Trigonal Ca6Bi3Br2Cl from first principles

This crystal was derived from Ca2AsCl (P3m1; itself a randomly generated crystal) by replacing 66.7% of the Cl by Br in an ordered pattern, then replacing As by Bi.

Structure relaxed by r2SCAN in the program VASP. Also run on that structure: the hybrid PBE0@PBE (GPAW). Relaxed separately: PBEsol (GPAW) and the machine-learned potential PET-OMAD-S.

Computing times, on virtual CPUs of a shared server
Method | k-points | One run
r2SCAN (VASP) | 3×4×4 | not given
r2SCAN (GPAW) | 3×4×4 | 30 min on 8 CPUs
PBEsol (GPAW) | 3×4×4 | 5.7 min on 2 CPUs
LAK (VASP) | 3×4×4 | not given
PBE0@PBE (GPAW) | 2×2×2 | 1.9 min on 4 CPUs
PET-OMAD-S | n/a | under 1 s on 1 CPU
One run is the wall time to compute the 12-atom cell from scratch, at fixed geometry with those k-points, plus any analysis of its bands, orbitals and charges, which differs between methods.

Spin-orbit coupling is left out of the properties listed below, though the crystal holds Bi. The formation energy's elemental references include the Br2 molecule.

Trigonal, P31m (No. 157), with a = 8.187 Å, c = 7.595 Å
Br 2b (1/3, 2/3, 0.018)
Cl 1a (0, 0, 0.019)
Ca 2b (1/3, 2/3, 0.639), 1a (0, 0, 0.653), 3c (0, 0.6720, 0.232)
Bi 3c (0, 0.3320, 0.454)

Band gap (eV): r2SCAN gives 1.46, PBE0@PBE gives 2.23, PBEsol gives 1.02
Formation energy (eV/atom): r2SCAN gives −1.541, PBEsol gives −1.343, PET-OMAD-S gives −1.336
Volume per atom (Å³): r2SCAN gives 36.74, PBEsol gives 35.54, PET-OMAD-S gives 35.34
Bulk modulus (GPa): PET-OMAD-S gives 26
Harmonic-mean electron mass (m_e): r2SCAN gives 0.264, PBEsol gives 0.223

In r2SCAN the gap is nearly direct; the valence edge is mainly Bi p and Ca d; the conduction edge is mainly Bi s, Ca s and Br s.

At 0 K, PET-OMAD-S finds no imaginary vibration at the zone centre.